Relaxed surfaces of Li6Cu4Si5BeZn4S20 (I-4)

Miller indices refer to the conventional cell with roughly a = 11.9 Å, c = 10.4 Å. A slab's termination, or an adsorbate's site, needn't be the most stable one. Unless it was free, the lattice is the bulk crystal's, which may come from another functional.

A (121) slab (3 Be, 12 Cu, 18 Li, 60 S, 15 Si and 12 Zn atoms), relaxed in r2SCAN with the first 40 atoms held:
120
Lattice="9.8755 0 0 1.8098 15.6486 0 0 0 27.7275" pbc="T T F"
S 4.692 0.236 11.81
S 9.048 3.36 11.803
S 3.388 6.544 11.835
S 2.142 12.954 11.871
S 7.674 9.631 11.952
Zn 4.777 2.517 12.271
Zn 9.034 5.626 12.29
Zn 3.527 8.816 12.319
Zn 7.79 11.917 12.343
Be 2.249 15.043 12.306
S 8.392 0.113 12.901
S 2.688 3.29 12.942
S 6.933 6.419 12.906
S 5.662 12.672 12.866
S 1.464 9.674 12.951
Si 8.339 2.201 13.45
Si 5.676 14.734 13.421
Si 2.689 5.367 13.489
Si 1.455 11.726 13.508
Si 6.969 8.456 13.578
S 3.657 15.34 13.886
S 6.357 2.786 13.951
S 0.694 5.974 14.003
S 4.987 9.05 14.104
S 9.318 12.208 14.075
Li 9.212 14.49 14.643
Li 1.891 1.917 14.711
Li 6.226 5.042 14.679
Li 10.488 8.258 14.657
Li 4.938 11.339 14.672
S 6.944 15.025 15.103
S 9.561 2.603 15.166
S 3.985 5.659 15.176
S 2.742 12.033 15.183
S 8.248 8.709 15.299
Cu 9.617 4.838 15.816
Cu 2.854 14.263 15.814
Li 5.377 1.662 15.856
Cu 4.164 7.87 15.924
Cu 8.492 10.976 15.868
S 9.044 7.594 7.018
S 3.656 10.744 7.054
S 7.862 13.907 7.102
S 0.54 1.32 7.202
S 4.726 4.764 7.201
S 4.157 1.47 8.031
S 8.36 4.427 7.994
Zn 9.155 9.61 7.966
Zn 3.566 12.745 8.033
Zn 6.069 0.275 8.053
Zn 0.466 3.362 8.096
S 3.059 7.57 8.118
S 7.203 10.737 8.131
S 11.47 13.832 8.115
Be 4.803 6.532 8.151
Si 8.398 6.446 8.621
Si 4.177 3.468 8.722
Si 3.017 9.619 8.67
Si 7.248 12.766 8.721
Si 9.74 0.181 8.793
S 6.397 7.103 9.281
S 10.895 10.205 9.287
S 7.765 0.842 9.441
S 2.18 3.974 9.446
S 5.266 13.429 9.364
Li 3.281 0.116 9.775
Li 7.619 3.161 9.822
Li 1.998 6.297 9.781
Li 6.366 9.4 9.872
Li 10.699 12.492 9.856
S 9.636 6.76 10.381
S 5.445 3.743 10.475
S 4.188 10.021 10.482
S 8.506 13.061 10.494
S 1.086 0.443 10.611
Cu 1.288 2.691 11.116
Cu 5.522 5.963 11.073
Li 9.89 9.028 11.091
Cu 4.247 12.243 11.053
Cu 8.663 15.264 11.15
S 2.037 8.471 16.586
S 6.353 11.583 16.613
S 10.603 14.794 16.615
S 3.192 2.24 16.691
S 7.543 5.531 16.663
Zn 2.049 10.761 16.931
Zn 8.855 1.455 17
Zn 3.232 4.547 17.01
Be 7.595 7.656 16.978
Zn 6.287 13.883 16.951
S 1.128 5.287 17.674
S 5.665 8.339 17.672
S 9.841 11.531 17.702
S 4.208 14.682 17.681
S 6.803 2.268 17.783
Si 1.226 7.362 18.212
Si 5.613 10.42 18.237
Si 9.907 13.606 18.243
Si 2.504 1.08 18.319
Si 6.859 4.338 18.318
S 9.054 8.082 18.532
S 3.609 11.067 18.681
S 7.901 14.33 18.699
S 0.512 1.807 18.81
S 4.817 4.952 18.778
Li 4.367 7.194 19.263
Li 8.745 10.26 19.321
Li 3.286 13.308 19.317
Li 5.838 0.914 19.472
Li 10.127 4.084 19.51
Cu 9.701 0.023 19.737
Cu 4.126 3.17 19.71
Cu 8.412 6.43 19.704
Cu 7.15 12.591 19.667
S 2.17 7.516 20.085
S 6.571 10.606 20.146
S 10.931 13.673 20.122
S 3.556 1.178 20.171
S 7.859 4.454 20.203
Li 2.632 9.734 20.259

A (100) slab (2 Be, 8 Cu, 12 Li, 40 S, 10 Si and 8 Zn atoms), relaxed in r2SCAN:
80
Lattice="10.3055 0 0 0 11.9143 0 0 0 25.9987" pbc="T T F"
S 9.21 9.282 6.847
S 6.4 2.941 7.147
Li 4.776 4.84 7.1
S 6.17 6.624 7.728
S 3.892 0.798 7.935
Zn 7.368 4.831 8.018
Si 9.8 10.623 8.162
S 8.792 0.535 8.367
S 1.245 6.488 8.361
Li 7.698 8.198 8.452
Cu 5.243 11.212 8.559
Si 5.167 2.3 8.731
S 3.907 3.956 9.258
S 9.131 4.287 9.344
Zn 2.088 8.322 9.268
Cu 9.899 2.198 9.36
S 1.189 10.382 9.396
Li 5.143 6.042 9.789
S 6.604 10.123 9.778
Li 2.756 0.199 9.912
Si 0.033 5.968 9.984
Be 7.661 0.094 10.138
S 6.372 1.713 10.488
S 9.033 7.62 10.507
S 3.944 8.012 10.571
S 1.226 1.762 10.811
Zn 2.595 3.646 11.127
Li 7.706 3.561 11.202
Cu 10.163 9.575 11.166
Si 5.158 9.609 11.309
S 1.18 5.385 11.705
S 3.924 11.261 11.828
S 8.966 11.512 11.768
S 6.295 5.37 11.895
Cu 5.167 1.23 12.4
Si 10.274 1.191 12.442
Li 2.594 7.17 12.378
Zn 7.705 7.151 12.362
S 9.075 2.861 13.021
S 3.922 3.096 12.977
S 6.291 8.917 12.989
S 1.138 8.954 13.01
Cu 0.014 4.727 13.599
Si 5.121 4.766 13.557
Zn 2.552 10.721 13.637
Li 7.747 10.701 13.62
S 1.142 0.588 14.104
S 3.813 6.359 14.23
S 9.077 6.61 14.17
S 6.332 0.572 14.294
Si 0.005 8.262 14.69
Li 2.553 2.396 14.797
Cu 5.01 8.296 14.832
Zn 7.748 2.311 14.871
S 6.379 4.195 15.188
S 9.097 9.859 15.428
S 1.22 4.245 15.511
S 3.881 10.251 15.492
Be 2.509 5.863 15.861
Si 5.186 11.903 16.015
Li 7.909 5.758 16.087
S 1.451 7.748 16.221
Li 10.296 11.829 16.21
Cu 4.746 3.759 16.639
S 6.341 7.489 16.603
S 3.979 1.67 16.654
S 9.06 2.002 16.74
Zn 7.24 9.55 16.731
Si 0.014 3.658 17.267
Cu 0.09 6.66 17.44
Li 2.545 9.674 17.546
S 3.639 5.422 17.632
S 6.398 11.383 17.638
Si 4.647 7.249 17.837
Zn 2.215 1.126 17.981
S 9.044 5.16 18.064
S 1.017 11.247 18.271
Li 9.929 1.117 18.899
S 1.247 3.016 18.852
S 4.057 8.589 19.152

A (101) slab (2 Be, 8 Cu, 12 Li, 40 S, 10 Si and 8 Zn atoms), relaxed in r2SCAN with the first 35 atoms held:
80
Lattice="9.8755 0 0 -2.6886 9.5025 0 0 0 29.429" pbc="T T F"
Cu 1.137 8.138 11.553
S 5.051 4.184 11.728
Be 3.128 5.103 11.885
S 7.085 1.344 12.148
Si 5.104 2.101 12.291
S 6.77 7.745 12.517
Li 4.529 8.527 12.641
S -1.125 4.62 12.735
Cu 6.59 5.454 12.969
S 0.879 1.408 13.274
Zn 8.666 2.413 13.471
S 0.185 8.055 13.691
Si -1.81 8.838 13.834
S 2.506 5.039 13.929
S 4.395 1.915 14.297
Li 0.266 5.749 14.261
Cu 2.262 2.789 14.565
S 3.821 8.216 14.864
Zn 1.72 9.21 15.003
S 5.767 5.338 15.136
Si 3.785 6.115 15.296
S 8.012 2.214 15.685
Li 5.816 3.07 15.783
S 7.367 8.641 15.855
Cu 5.211 9.468 16.249
S -0.586 5.371 16.446
Zn 7.227 6.43 16.566
S 1.436 2.614 16.734
Si -0.576 3.315 16.985
S 1.121 9.162 17.246
S 3.081 5.906 17.291
Li 1.542 0.352 17.378
Li 0.879 6.804 17.731
S 5.092 2.814 18.013
Zn 2.965 3.729 18.09
S 0.594 1.835 6.171
S 0.515 8.906 7.107
Si 2.005 1.044 7.534
S 3.532 2.522 7.843
S 2.903 6.248 7.756
Zn -0.319 2.482 8.032
Li 0.637 6.796 8.01
S 4.058 9.431 8.598
Zn 4.594 0.587 8.651
Cu 2.665 4.32 8.789
S 5.993 6.686 8.975
Si 3.985 7.369 9.155
S 0.685 0.621 9.342
S 8.308 3.733 9.374
Li 5.854 4.389 9.419
Li 8.09 1.24 10.029
S -0.281 6.878 10.2
Zn 7.47 7.865 10.228
S 1.655 4.028 10.769
Si -0.323 4.834 10.777
S 3.946 0.858 11.016
Li 1.78 1.685 11.101
S 3.241 7.119 11.226
S 7.154 0.013 18.493
Si 5.145 0.73 18.517
S 6.604 6.37 18.847
Li 4.418 7.183 18.874
S 8.597 3.095 18.979
Cu 6.467 4.118 19.371
S 0.628 0.076 19.5
Be 8.565 1.147 19.813
S -0.12 6.475 19.971
Si -2.028 7.505 20.238
Cu 2.31 1.315 20.271
S 2.203 3.579 20.388
S 4.379 0.452 20.552
Zn 1.58 7.669 20.687
Li -0.357 3.897 21.012
Si 3.823 4.715 21.093
S 3.597 6.77 21.25
S 5.634 4.005 21.607
Li 6.035 1.672 21.821
S 8.322 1.686 21.783
S 7.352 7.344 22.233
Cu 6.387 9.245 22.179

A (312) slab (4 Be, 16 Cu, 24 Li, 80 S, 20 Si and 16 Zn atoms), relaxed in r2SCAN with the first 59 atoms held:
160
Lattice="9.8755 0 0 0.8787 24.3528 0 0 0 26.3284" pbc="T T F"
Cu 4.333 10.979 10.95
Li 9.436 2.396 11.019
Zn 6.584 4.796 11.007
Cu 0.258 6.098 10.985
Si 7.187 8.484 11.019
Li 7.851 12.17 11.006
Be 4.938 14.572 11.019
Li 2.076 17.034 10.976
Si 5.595 18.129 11.038
Zn 9.037 19.437 10.985
Li 2.689 20.66 11.019
Li 6.175 21.833 11.042
Zn 3.289 24.346 11.035
Cu 5.882 1.148 11.09
Li 3.65 7.252 11.054
Zn 0.842 9.71 11.05
Si 1.511 13.416 11.057
Cu 8.4 15.711 11.053
Si 9.602 23.126 11.064
S 3.034 3.676 13.044
S 7.188 8.525 13.166
S 1.525 13.468 13.192
S 5.045 14.502 13.153
S 5.631 18.302 13.176
S 9.549 23.167 13.222
S 6.7 4.636 13.321
S 0.314 6.202 13.31
S 4.445 11.066 13.266
S 1.994 17.131 13.349
S 9.176 19.372 13.307
S 6.126 1.166 13.428
S 9.387 2.408 13.377
S 3.518 7.426 13.419
S 0.827 9.649 13.367
S 7.744 12.184 13.357
S 8.579 15.916 13.379
S 2.931 20.853 13.418
S 6.218 22.11 13.399
S 3.373 24.255 13.36
Li 3.886 1.684 14.017
Zn 0.971 4.087 14.027
Si 5.732 12.621 13.96
Zn 9.273 13.798 14.048
Cu 2.947 15.101 14.026
Cu 7.021 19.982 13.991
Li 10.539 21.173 14.047
Cu 0.334 0.361 14.095
Si 7.405 2.779 14.079
Li 4.498 5.31 14.061
Li 7.985 6.483 14.084
Si 1.536 7.775 14.106
Zn 5.098 8.995 14.076
Cu 8.57 10.151 14.132
Li 2.249 11.398 14.061
Li 6.339 16.254 14.096
Si 9.876 17.487 14.061
Zn 3.53 18.713 14.092
Si 4.199 22.418 14.099
Be 7.626 23.575 14.061
S 6.819 19.835 6.883
S 3.923 1.343 7.126
S 7.635 2.615 7.138
S 2.105 10.878 7.068
S 9.89 17.314 7.108
S 10.204 20.634 7.087
S 0.798 4.245 7.235
S 3.927 4.937 7.212
S 7.608 5.925 7.167
S 5.643 12.426 7.204
S 6.027 15.819 7.155
S 3.204 18.581 7.21
S 4.731 8.57 7.269
S 8.751 13.687 7.29
S 7.195 23.303 7.263
S 1.511 7.521 7.421
S 3.935 22.321 7.377
Li 5.379 3.172 7.744
Li 7.542 17.729 7.671
Cu 2.462 2.855 7.899
Li 9.12 7.543 7.943
Li 3.425 12.621 7.908
Si 1.189 18.893 7.93
Zn 4.827 20.215 7.853
Cu 8.14 21.244 7.936
Si 8.642 4.291 8.004
Be 2.193 5.661 8.017
Cu 5.463 6.434 7.998
Si 2.753 9.121 7.977
Li 10.014 11.761 7.992
Si 6.778 14.056 8.025
Li 1.691 22.34 7.98
Si 5.234 23.829 8.031
Zn 7.403 0.684 8.199
Zn 5.697 10.397 8.162
Zn 9.825 15.415 8.222
Cu 4.405 16.947 8.164
S 1.807 2.108 10.126
S 1.226 18.982 10.084
S 8.697 4.416 10.167
S 2.324 5.529 10.195
S 2.929 9.316 10.162
S 6.831 14.144 10.217
S 5.371 23.883 10.202
S 5.077 3.195 10.293
S 5.894 6.925 10.349
S 9.163 8.138 10.283
S 6.515 10.38 10.29
S 3.511 13.127 10.31
S 7.565 17.755 10.287
S 4.882 19.968 10.28
S 8.38 21.564 10.285
S 1.688 22.812 10.335
S 8.019 0.658 10.376
S 10.105 11.86 10.402
S 0.697 15.264 10.368
S 4.309 16.519 10.434
Si 3.066 3.648 10.912
S 5.666 12.703 16.107
S 7.794 23.661 16.12
S 7.415 2.89 16.234
S 9.845 17.548 16.222
S 1.105 4.088 16.34
S 1.431 7.811 16.268
S 2.951 15.369 16.331
S 4.167 22.511 16.251
S 0.335 0.739 16.437
S 5.19 8.969 16.429
S 8.725 10.228 16.414
S 9.373 13.66 16.355
S 3.595 18.718 16.437
S 7.099 20.293 16.411
S 10.438 21.267 16.428
S 3.754 1.825 16.45
Cu 8.801 4.654 16.5
S 8.037 6.756 16.523
Be 9.319 8.32 16.508
S 2.147 11.437 16.526
Zn 3.474 13.232 16.479
S 6.242 16.444 16.537
Zn 7.66 18.151 16.514
Cu 1.437 19.224 16.537
Zn 1.968 23.025 16.49
Cu 5.648 24.198 16.491
Zn 5.259 3.486 16.614
S 4.64 5.62 16.557
Cu 3.017 9.394 16.574
Li 7.201 14.326 16.981
Li 6.56 10.715 17.164
Li 0.777 15.435 17.155
Li 4.912 20.478 17.237
Si 8.44 21.862 17.155
Si 1.72 2.211 17.319
Li 2.395 5.77 17.309
Si 9.993 11.816 17.328
Si 5.981 7.144 17.471
Si 4.224 16.833 17.513
Li 8.323 0.187 18.033
S 8.482 22.377 19.103
S 1.625 2.325 19.295
S 9.749 11.915 19.294
